Relaxed structures from a DFT study of interstitial C in SiC (P63mc)

They can include metastable forms and reference structures, such as a clean host or a free molecule. Learned potentials proposed many of the starting structures, and made any amorphous part.

A periodic cell (C201Si200, charge +1, net moment 1 μB), relaxed in DD-r2SCAN (15.1% exact exchange):
401
Lattice="15.3472 0 0 -7.6736 13.291 0 0 0 20.0951" pbc="T T T"
Si 1.53 2.661 -0.001
Si 4.599 2.658 -0.002
Si 13.808 2.662 -0.002
Si -3.076 5.329 0
Si -0.005 5.318 0.002
Si 3.062 5.316 -0.001
Si -1.55 7.969 0.008
Si 1.526 7.976 -0.002
Si 0 10.635 0
C 10.282 7.71 1.488
C 0.001 0.001 1.88
C 3.074 0.01 1.884
C 6.162 0.023 1.88
C 9.219 0.001 1.882
C 7.663 2.629 1.878
C 1.531 2.66 1.884
C 4.601 2.657 1.884
C 10.748 2.656 1.885
C 13.811 2.658 1.884
C 9.158 5.205 1.87
C -3.079 5.34 1.903
C -0.002 5.319 1.89
C 3.063 5.317 1.884
C 6.126 5.305 1.882
C -1.475 7.984 1.9
C 1.552 7.981 1.883
C 4.588 7.975 1.878
C 7.612 7.967 1.865
C -6.11 10.623 1.877
C 0.02 10.642 1.886
C 3.082 10.635 1.882
C 6.156 10.627 1.881
C -2.998 10.73 1.88
C 4.612 13.288 1.883
C -4.156 8.237 2.263
Si 0.001 1.773 2.515
Si 3.066 1.78 2.514
Si 6.138 1.773 2.514
Si 9.21 1.767 2.514
Si 12.281 1.766 2.515
Si -1.529 4.419 2.521
Si 1.534 4.428 2.516
Si 4.592 4.425 2.513
Si 7.634 4.369 2.515
Si 10.737 4.416 2.529
Si 8.994 6.912 2.509
Si 0.049 7.091 2.523
Si 3.07 7.088 2.514
Si 6.092 7.079 2.51
Si 4.612 9.746 2.512
Si 7.687 9.737 2.519
Si -1.502 9.77 2.528
Si 1.551 9.752 2.516
Si -6.139 12.421 2.51
Si 0.013 12.415 2.515
Si 3.078 12.405 2.513
Si 6.144 12.402 2.512
Si -3.033 12.47 2.516
Si -4.508 9.991 2.6
Si -2.858 7.025 2.677
C 0.004 1.77 4.403
C 3.071 1.774 4.403
C 6.142 1.775 4.404
C 9.212 1.771 4.404
C 12.283 1.769 4.404
C -1.525 4.421 4.411
C 1.539 4.429 4.405
C 4.604 4.429 4.402
C 7.672 4.422 4.403
C 10.753 4.428 4.415
C 0.021 7.089 4.413
C 3.078 7.088 4.404
C 6.142 7.085 4.399
C 9.217 7.074 4.366
C -1.525 9.746 4.418
C 1.544 9.747 4.405
C 4.613 9.745 4.401
C 7.688 9.744 4.404
C -4.587 9.789 4.449
C -6.134 12.408 4.401
C -3.056 12.419 4.407
C 0.007 12.407 4.405
C 3.076 12.404 4.403
C 6.146 12.402 4.401
C -3.004 7.054 4.507
Si 0.003 0.001 5.026
Si 3.075 0.006 5.028
Si 6.151 0.008 5.033
Si 9.216 -0.001 5.027
Si -1.528 2.649 5.031
Si 10.748 2.65 5.031
Si 1.538 2.658 5.028
Si 4.606 2.659 5.027
Si 7.677 2.653 5.031
Si 0.01 5.313 5.033
Si 3.073 5.316 5.027
Si 6.138 5.312 5.026
Si 9.212 5.301 5.03
Si -4.582 7.973 5.004
Si 1.552 7.977 5.034
Si 4.609 7.975 5.027
Si 7.678 7.972 5.022
Si -6.143 10.648 5.048
Si 0.015 10.638 5.033
Si 3.079 10.634 5.026
Si 6.145 10.632 5.025
Si 4.61 13.288 5.026
Si -3.051 5.283 5.074
Si -1.491 7.98 5.074
Si -3.04 10.656 5.056
C 0.004 -0.001 6.909
C 3.074 0.001 6.91
C 6.146 0.002 6.913
C 9.214 0 6.91
C -1.531 2.655 6.913
C 1.538 2.658 6.909
C 4.607 2.658 6.909
C 7.678 2.657 6.911
C 10.748 2.655 6.912
C 0.004 5.316 6.914
C 3.072 5.316 6.909
C 6.142 5.315 6.907
C 9.212 5.315 6.907
C 12.284 5.302 6.938
C -4.601 7.973 6.893
C -1.516 7.98 6.938
C 1.543 7.976 6.915
C 4.61 7.974 6.908
C 7.682 7.971 6.901
C -6.137 10.636 6.919
C -3.057 10.639 6.926
C 0.009 10.635 6.915
C 3.076 10.633 6.909
C 6.145 10.631 6.907
C 4.61 13.289 6.909
Si 1.538 0.887 7.539
Si 4.609 0.887 7.54
Si 7.68 0.886 7.542
Si 10.748 0.883 7.54
Si 13.817 0.884 7.54
Si 0.004 3.542 7.542
Si 3.072 3.544 7.539
Si 6.142 3.543 7.538
Si 9.212 3.541 7.54
Si 1.54 6.203 7.542
Si 4.607 6.202 7.538
Si 7.676 6.2 7.536
Si 10.746 6.201 7.539
Si -3.064 8.862 7.542
Si 3.077 8.862 7.541
Si 6.144 8.86 7.535
Si 9.213 8.859 7.535
Si -4.599 11.523 7.545
Si -1.522 11.524 7.549
Si 1.543 11.52 7.541
Si 4.609 11.518 7.538
Si 7.674 11.521 7.543
Si 12.282 3.533 7.554
Si -1.526 6.2 7.553
Si 0.015 8.867 7.555
C 1.536 0.886 9.427
C 4.607 0.886 9.427
C 7.677 0.886 9.429
C 10.746 0.885 9.428
C 13.814 0.885 9.427
C 0.001 3.544 9.43
C 3.071 3.544 9.427
C 6.141 3.543 9.426
C 9.211 3.544 9.427
C 12.28 3.539 9.436
C -1.531 6.202 9.436
C 1.537 6.203 9.43
C 4.605 6.202 9.425
C 7.675 6.202 9.423
C 10.744 6.203 9.426
C -3.069 8.86 9.428
C 0.006 8.864 9.438
C 3.073 8.861 9.428
C 6.142 8.86 9.423
C 9.211 8.86 9.423
C -4.602 11.52 9.43
C -1.529 11.52 9.434
C 1.539 11.519 9.429
C 4.607 11.518 9.426
C 7.675 11.52 9.429
Si 0.001 0.001 10.048
Si 3.072 0.002 10.048
Si 12.28 -0.001 10.048
Si 1.536 2.658 10.049
Si 4.605 2.658 10.048
Si 7.675 2.658 10.048
Si -3.068 5.315 10.05
Si 3.071 5.316 10.048
Si 6.139 5.315 10.045
Si 9.209 5.316 10.046
Si -4.603 7.974 10.047
Si 4.606 7.974 10.046
Si 7.675 7.974 10.044
Si -6.137 10.633 10.046
Si -3.067 10.634 10.049
Si 3.073 10.633 10.049
Si 6.14 10.632 10.046
Si 6.142 0.002 10.051
Si 9.211 0 10.05
Si -1.532 2.656 10.052
Si 10.744 2.655 10.051
Si 0.003 5.316 10.052
Si -1.532 7.976 10.051
Si 1.539 7.975 10.053
Si 0.005 10.635 10.055
C -0.001 0.002 11.93
C 3.07 0.002 11.93
C 6.139 0.001 11.933
C 9.208 0 11.933
C 12.277 0 11.931
C -1.535 2.658 11.933
C 1.534 2.659 11.932
C 4.603 2.658 11.93
C 7.673 2.657 11.93
C 10.742 2.657 11.933
C -3.071 5.316 11.932
C 0 5.317 11.934
C 3.068 5.316 11.931
C 6.137 5.315 11.927
C 9.207 5.316 11.928
C -4.605 7.975 11.929
C -1.535 7.976 11.933
C 1.535 7.975 11.935
C 4.602 7.975 11.928
C 7.672 7.974 11.926
C -6.139 10.634 11.928
C -3.069 10.633 11.931
C 0.001 10.634 11.936
C 3.069 10.633 11.932
C 6.137 10.633 11.929
Si -0.001 1.773 12.56
Si 3.068 1.774 12.559
Si 6.137 1.773 12.558
Si 9.207 1.772 12.56
Si 12.277 1.772 12.559
Si -1.534 4.43 12.558
Si 1.534 4.431 12.56
Si 4.602 4.43 12.557
Si 7.67 4.429 12.554
Si 10.741 4.429 12.556
Si -3.071 7.089 12.557
Si -0.001 7.089 12.56
Si 3.068 7.088 12.559
Si 6.135 7.087 12.551
Si 9.206 7.088 12.552
Si -4.605 9.748 12.554
Si -1.535 9.748 12.56
Si 1.535 9.747 12.561
Si 4.603 9.747 12.557
Si 7.671 9.747 12.552
Si -6.14 12.409 12.553
Si -3.07 12.406 12.558
Si 0 12.406 12.561
Si 3.069 12.405 12.56
Si 6.138 12.405 12.557
C -0.003 1.775 14.45
C 3.066 1.774 14.449
C 6.134 1.772 14.448
C 9.205 1.772 14.449
C 12.276 1.772 14.449
C -1.536 4.43 14.446
C 4.598 4.43 14.448
C 7.666 4.428 14.442
C 10.739 4.43 14.445
C -3.074 7.089 14.447
C 3.063 7.088 14.449
C 6.129 7.085 14.438
C 9.202 7.088 14.442
C -4.608 9.749 14.444
C 4.601 9.747 14.448
C 7.669 9.748 14.44
C -6.142 12.413 14.44
C -3.073 12.406 14.448
C 3.068 12.405 14.45
C 6.137 12.406 14.447
C 1.531 4.431 14.451
C -0.005 7.09 14.451
C -1.538 9.748 14.45
C 1.532 9.747 14.451
C -0.002 12.406 14.451
Si 7.66 7.972 15.047
Si -6.144 10.643 15.048
Si 3.066 0.003 15.065
Si 6.136 0.001 15.067
Si 9.207 0 15.069
Si 12.275 0 15.068
Si 15.344 0.003 15.066
Si 1.531 2.66 15.069
Si 4.6 2.659 15.068
Si 7.668 2.656 15.065
Si 10.741 2.657 15.067
Si 13.809 2.659 15.069
Si -0.004 5.317 15.069
Si 3.064 5.317 15.069
Si 6.132 5.315 15.063
Si 9.199 5.312 15.054
Si 12.277 5.314 15.057
Si -1.539 7.976 15.067
Si 1.53 7.976 15.07
Si 4.597 7.974 15.064
Si 10.737 7.976 15.056
Si -3.073 10.635 15.063
Si -0.002 10.634 15.069
Si 3.067 10.634 15.069
Si 6.135 10.634 15.064
C 7.666 2.655 16.949
C 6.13 5.314 16.949
C 9.193 5.307 16.936
C 12.278 5.313 16.94
C 4.592 7.973 16.949
C 7.649 7.969 16.925
C 6.134 10.635 16.949
C -6.147 10.652 16.925
C 3.065 0.004 16.951
C 6.134 0 16.952
C 9.206 0 16.953
C 12.275 0.001 16.954
C 15.342 0.005 16.952
C 1.529 2.661 16.955
C 4.598 2.659 16.953
C 10.741 2.658 16.952
C 13.807 2.661 16.956
C -0.007 5.319 16.956
C 3.062 5.317 16.954
C -1.543 7.976 16.956
C 1.525 7.976 16.956
C 10.727 7.976 16.951
C -3.074 10.637 16.951
C -0.004 10.633 16.955
C 3.066 10.634 16.954
Si 10.732 6.177 17.533
Si 9.163 8.884 17.51
Si 1.53 0.89 17.58
Si 4.601 0.888 17.579
Si 7.67 0.883 17.577
Si 10.741 0.885 17.581
Si 13.808 0.889 17.581
Si -0.005 3.547 17.583
Si 3.064 3.545 17.582
Si 6.133 3.542 17.578
Si 9.2 3.534 17.571
Si 12.273 3.545 17.582
Si -1.542 6.204 17.58
Si 1.528 6.204 17.583
Si 4.595 6.202 17.578
Si 7.662 6.2 17.565
Si -3.072 8.87 17.566
Si -0.007 8.863 17.584
Si 3.06 8.862 17.579
Si 6.121 8.862 17.568
Si -4.61 11.525 17.57
Si -1.536 11.522 17.578
Si 1.532 11.519 17.581
Si 4.6 11.52 17.58
Si 7.666 11.526 17.573
C 10.721 6.163 19.42
C 9.123 8.902 19.375
C 1.531 0.89 19.472
C 4.603 0.886 19.472
C 7.673 0.879 19.467
C 10.743 0.886 19.473
C 13.808 0.892 19.473
C -0.005 3.548 19.475
C 3.065 3.545 19.474
C 6.134 3.541 19.471
C 9.199 3.526 19.461
C 12.271 3.555 19.48
C -1.545 6.206 19.477
C 1.526 6.204 19.475
C 4.595 6.202 19.471
C 7.663 6.199 19.463
C -3.104 8.86 19.482
C -0.019 8.861 19.479
C 3.056 8.863 19.47
C 6.113 8.862 19.46
C -4.609 11.525 19.466
C -1.536 11.518 19.469
C 1.534 11.518 19.473
C 4.603 11.52 19.472
C 7.669 11.527 19.47
Si 10.637 7.973 19.808
Si -0.004 0.007 20.09
Si 3.067 0.008 20.091
Si 6.14 0.003 20.09
Si 9.209 -0.001 20.092
Si 12.278 0 20.093
Si 7.665 2.645 20.088
Si 10.74 2.656 20.093
Si 6.126 5.31 20.09
Si 9.183 5.283 20.073
Si 4.586 7.974 20.088
Si 7.634 7.974 20.063
Si -6.143 10.645 20.072
Si 3.069 10.634 20.092
Si 6.136 10.634 20.089
Si -3.074 10.652 20.09

A periodic cell (C201Si200, net moment 2 μB), relaxed in DD-r2SCAN (15.1% exact exchange):
401
Lattice="15.3472 0 0 -7.6736 13.291 0 0 0 20.0951" pbc="T T T"
Si 3.062 0.001 0.002
Si 6.131 0.004 -0.001
Si 1.53 2.659 0
Si 4.598 2.662 0.001
Si 7.666 2.664 -0.001
Si -0.003 5.318 0
Si 3.066 5.32 0
Si 6.134 5.323 0.002
Si 9.203 5.32 -0.001
Si 12.274 5.318 0.001
Si -1.538 7.977 0.001
Si 10.738 7.977 0.004
Si -3.075 10.636 -0.001
C 6.039 10.691 1.746
C 6.13 0.004 1.883
C 9.192 0.009 1.876
C 12.249 0.02 1.864
C 1.531 2.657 1.884
C 4.599 2.661 1.886
C 7.666 2.664 1.883
C 10.731 2.666 1.877
C 13.808 2.658 1.883
C -3.07 5.316 1.885
C 0 5.316 1.883
C 3.068 5.32 1.884
C 6.138 5.329 1.89
C 9.203 5.322 1.881
C -4.605 7.975 1.894
C -1.535 7.976 1.885
C 1.533 7.979 1.883
C 4.604 7.984 1.885
C 7.671 7.984 1.86
C -3.077 10.635 1.881
C -0.013 10.639 1.877
C 3.038 10.648 1.864
C 9.199 10.631 1.86
C -4.616 13.286 1.89
C 7.666 13.287 1.885
Si 7.57 9.806 2.29
Si -0.004 1.769 2.512
Si 3.065 1.769 2.513
Si 6.134 1.775 2.512
Si 9.199 1.779 2.509
Si 12.264 1.783 2.505
Si -1.534 4.429 2.512
Si 1.535 4.43 2.512
Si 4.604 4.436 2.513
Si 7.671 4.435 2.514
Si 10.739 4.432 2.511
Si -3.066 7.086 2.516
Si 0.002 7.089 2.512
Si 3.071 7.094 2.512
Si 6.149 7.11 2.52
Si 9.207 7.093 2.52
Si -4.609 9.746 2.52
Si -1.538 9.749 2.511
Si 1.518 9.754 2.505
Si 4.571 9.768 2.48
Si -6.152 12.386 2.52
Si -3.075 12.404 2.514
Si -0.01 12.41 2.509
Si 3.05 12.416 2.502
Si 6.104 12.424 2.479
C 7.207 10.017 4.013
C 0.006 1.76 4.401
C 3.071 1.767 4.405
C 6.138 1.773 4.404
C 9.203 1.776 4.402
C 12.266 1.794 4.396
C -1.521 4.422 4.402
C 1.543 4.426 4.403
C 4.609 4.432 4.405
C 7.679 4.424 4.407
C 10.766 4.403 4.402
C 9.284 6.986 4.409
C -3.04 7.072 4.405
C 0.014 7.081 4.402
C 3.083 7.09 4.402
C 6.174 7.103 4.421
C -4.478 9.733 4.409
C -1.499 9.741 4.402
C 1.51 9.747 4.396
C 4.498 9.762 4.381
C -6.133 12.368 4.421
C -3.061 12.404 4.407
C -0.006 12.408 4.402
C 3.047 12.418 4.397
C 6.073 12.49 4.381
C 8.196 9.445 4.747
Si 6.14 0.004 5.027
Si 9.195 0.008 5.023
Si 12.238 0.046 5.019
Si -1.531 2.651 5.02
Si 1.536 2.653 5.024
Si 4.606 2.657 5.026
Si 7.671 2.655 5.027
Si 10.743 2.654 5.025
Si -3.054 5.302 5.024
Si 0.009 5.311 5.023
Si 3.075 5.318 5.024
Si 6.144 5.311 5.031
Si 9.243 5.255 5.033
Si -4.566 7.952 5.028
Si -1.515 7.969 5.024
Si 1.542 7.975 5.02
Si 4.614 7.993 5.02
Si -2.999 10.633 5.032
Si 0.004 10.635 5.025
Si 3.01 10.645 5.019
Si 5.928 10.755 4.998
Si -4.597 13.289 5.031
Si 7.663 13.274 5.02
Si 7.778 7.77 5.145
Si -5.909 10.645 5.145
C 3.081 0 6.918
C 6.144 0 6.913
C 9.208 0 6.91
C 12.274 0.001 6.906
C 10.747 2.65 6.911
C -1.53 2.652 6.905
C 1.539 2.654 6.908
C 4.607 2.657 6.91
C 7.676 2.654 6.913
C -3.061 5.309 6.909
C 0.007 5.313 6.907
C 3.075 5.315 6.908
C 6.145 5.307 6.918
C 9.219 5.293 6.922
C -4.59 7.967 6.914
C -1.524 7.971 6.909
C 1.542 7.974 6.905
C 4.611 7.975 6.903
C -3.044 10.635 6.922
C 0.01 10.634 6.911
C 3.067 10.635 6.906
C 6.149 10.627 6.87
C -7.67 13.285 6.903
C 7.693 7.911 6.995
C -6.073 10.648 6.995
Si 1.54 0.882 7.537
Si 4.611 0.889 7.542
Si 7.676 0.885 7.541
Si 10.743 0.882 7.541
Si 13.815 0.881 7.533
Si 0.004 3.54 7.535
Si 3.073 3.542 7.537
Si 6.14 3.537 7.542
Si 9.216 3.529 7.547
Si 12.283 3.537 7.537
Si -1.527 6.198 7.537
Si 1.541 6.201 7.535
Si 4.611 6.2 7.537
Si 10.751 6.191 7.543
Si 6.151 8.847 7.525
Si -3.055 8.859 7.543
Si 0.009 8.86 7.537
Si 3.075 8.861 7.533
Si -1.518 11.52 7.547
Si 1.538 11.521 7.541
Si 4.606 11.518 7.533
Si 7.692 11.515 7.525
Si 7.683 6.157 7.589
Si 9.231 8.848 7.567
Si -4.56 11.534 7.589
C 1.54 0.882 9.428
C 4.61 0.887 9.432
C 7.677 0.884 9.431
C 10.746 0.882 9.43
C 13.817 0.882 9.423
C 0.004 3.541 9.425
C 3.073 3.542 9.427
C 6.141 3.539 9.432
C 9.214 3.535 9.435
C 12.282 3.539 9.427
C -1.53 6.2 9.427
C 1.539 6.201 9.425
C 4.611 6.2 9.428
C 10.748 6.197 9.433
C -3.062 8.859 9.433
C 0.006 8.86 9.427
C 3.075 8.859 9.423
C 6.147 8.859 9.42
C 9.221 8.854 9.447
C -1.524 11.519 9.435
C 1.54 11.518 9.43
C 4.612 11.515 9.421
C 7.679 11.513 9.42
C 7.68 6.179 9.462
C -4.58 11.525 9.462
Si -1.53 2.655 10.046
Si 1.538 2.656 10.047
Si -3.063 5.312 10.05
Si 0.005 5.314 10.047
Si 3.073 5.315 10.047
Si -1.528 7.972 10.05
Si 1.54 7.973 10.046
Si 4.611 7.974 10.044
Si 3.075 10.63 10.045
Si 6.146 10.629 10.044
Si -7.669 13.286 10.044
Si 4.609 13.288 10.045
Si 3.078 0.005 10.062
Si 6.144 0 10.054
Si 4.607 2.657 10.052
Si 7.676 2.654 10.054
Si 10.748 2.653 10.051
Si 6.139 5.307 10.062
Si 9.218 5.304 10.064
Si -4.594 7.969 10.058
Si 7.68 7.966 10.052
Si -6.128 10.632 10.052
Si -3.054 10.631 10.064
Si 0.008 10.631 10.051
Si 1.538 13.289 10.051
C 3.072 0.003 11.941
C 6.141 0 11.936
C 9.209 -0.001 11.933
C -1.532 2.657 11.929
C 1.537 2.657 11.931
C 4.605 2.658 11.936
C 7.675 2.657 11.936
C 10.746 2.656 11.933
C -3.065 5.314 11.933
C 0.003 5.315 11.931
C 3.071 5.315 11.931
C 6.138 5.313 11.941
C 9.214 5.312 11.942
C -4.598 7.971 11.938
C -1.53 7.972 11.933
C 1.538 7.973 11.929
C 4.607 7.973 11.928
C 7.676 7.972 11.935
C -6.135 10.633 11.935
C -3.062 10.63 11.942
C 0.003 10.631 11.933
C 3.072 10.632 11.928
C 6.142 10.631 11.927
C -7.671 13.289 11.928
C 4.607 13.289 11.928
Si 0.002 1.771 12.557
Si 3.071 1.774 12.565
Si 6.139 1.772 12.564
Si 9.21 1.772 12.562
Si 12.281 1.771 12.557
Si -1.531 4.429 12.56
Si 1.536 4.429 12.56
Si 4.603 4.429 12.565
Si 7.675 4.429 12.565
Si 10.748 4.428 12.565
Si -3.064 7.086 12.563
Si 0.003 7.087 12.56
Si 3.072 7.087 12.557
Si 6.14 7.087 12.561
Si 9.212 7.086 12.563
Si -4.6 9.745 12.563
Si -1.53 9.744 12.565
Si 1.537 9.745 12.557
Si 4.607 9.745 12.555
Si 7.676 9.745 12.559
Si -6.137 12.405 12.561
Si -3.067 12.405 12.565
Si 0.001 12.404 12.562
Si 3.071 12.404 12.556
Si 6.141 12.404 12.555
C 0 1.774 14.447
C 12.277 1.776 14.444
C -1.534 4.431 14.45
C 0 7.088 14.45
C 3.068 7.088 14.447
C 6.137 7.089 14.449
C 1.532 9.745 14.444
C 4.602 9.747 14.443
C 7.673 9.747 14.447
C -6.14 12.406 14.449
C 3.067 12.406 14.444
C 6.138 12.407 14.443
C 3.068 1.774 14.453
C 6.137 1.773 14.453
C 9.207 1.774 14.45
C 1.534 4.431 14.45
C 4.602 4.43 14.453
C 7.673 4.431 14.453
C 10.744 4.431 14.452
C -3.068 7.088 14.452
C 9.209 7.089 14.451
C -4.604 9.746 14.451
C -1.535 9.745 14.452
C -3.07 12.405 14.453
C -0.002 12.405 14.45
Si -0.002 0.002 15.066
Si 3.068 0.002 15.071
Si 6.137 0.001 15.072
Si 9.206 0.001 15.067
Si 12.276 0.005 15.06
Si -1.535 2.659 15.069
Si 1.533 2.659 15.072
Si 4.602 2.659 15.075
Si 7.672 2.659 15.072
Si 10.743 2.66 15.069
Si -3.069 5.317 15.073
Si 0 5.317 15.071
Si 3.068 5.317 15.072
Si 6.137 5.317 15.071
Si 9.209 5.317 15.071
Si -4.604 7.974 15.071
Si -1.535 7.974 15.073
Si 1.533 7.975 15.069
Si 4.601 7.975 15.066
Si 7.673 7.975 15.067
Si -6.14 10.633 15.067
Si -3.07 10.632 15.071
Si -0.002 10.632 15.069
Si 3.064 10.632 15.06
Si 6.136 10.634 15.062
C -0.004 0.005 16.947
C 9.202 0.004 16.949
C 12.271 0.011 16.938
C 4.598 7.976 16.947
C 7.671 7.976 16.948
C 3.057 10.633 16.938
C 6.13 10.638 16.943
C 9.206 10.635 16.948
C 3.065 0.003 16.954
C 6.134 0.002 16.955
C 1.531 2.66 16.956
C 4.6 2.66 16.958
C 7.669 2.662 16.955
C 10.739 2.663 16.952
C 13.809 2.661 16.953
C -3.071 5.319 16.956
C -0.003 5.318 16.956
C 3.066 5.319 16.956
C 6.134 5.319 16.954
C 9.206 5.319 16.954
C -4.606 7.976 16.953
C -1.538 7.975 16.956
C 1.531 7.976 16.953
C -3.073 10.633 16.954
C -0.007 10.634 16.952
Si 1.53 0.888 17.582
Si 4.599 0.888 17.585
Si 7.667 0.89 17.582
Si 10.735 0.892 17.574
Si 13.807 0.889 17.577
Si -0.004 3.546 17.584
Si 3.065 3.547 17.585
Si 6.134 3.548 17.585
Si 9.204 3.548 17.582
Si 12.274 3.547 17.583
Si -1.537 6.204 17.585
Si 1.531 6.205 17.583
Si 4.6 6.206 17.582
Si 7.67 6.203 17.577
Si 10.741 6.205 17.585
Si -3.073 8.862 17.585
Si -0.004 8.863 17.583
Si 3.065 8.864 17.577
Si 6.132 8.862 17.568
Si 9.206 8.862 17.576
Si -4.607 11.522 17.578
Si -1.54 11.521 17.582
Si 1.525 11.523 17.575
Si 4.584 11.531 17.55
Si 7.67 11.524 17.568
C 4.562 11.543 19.419
C 1.528 0.887 19.473
C 4.596 0.889 19.476
C 7.663 0.892 19.471
C 10.727 0.897 19.462
C 13.804 0.888 19.469
C -0.005 3.546 19.474
C 3.064 3.547 19.475
C 12.272 3.547 19.473
C 6.132 3.55 19.476
C 9.2 3.55 19.47
C -1.538 6.204 19.475
C 1.531 6.206 19.474
C 4.6 6.208 19.473
C 7.668 6.202 19.465
C 10.739 6.206 19.476
C -3.074 8.862 19.476
C -0.005 8.864 19.473
C 3.064 8.867 19.469
C 6.13 8.867 19.452
C 9.206 8.862 19.464
C -4.607 11.524 19.465
C -1.544 11.523 19.47
C 1.517 11.527 19.462
C 7.664 11.524 19.452
Si 6.088 10.663 20.01
Si 9.196 0.007 20.087
Si 12.257 0.011 20.076
Si 15.34 -0.001 20.09
Si 10.733 2.665 20.09
Si 13.807 2.659 20.093
Si 1.531 7.979 20.093
Si 4.601 7.982 20.09
Si 7.668 7.972 20.071
Si -6.139 10.639 20.071
Si -0.01 10.638 20.09
Si 3.05 10.645 20.076
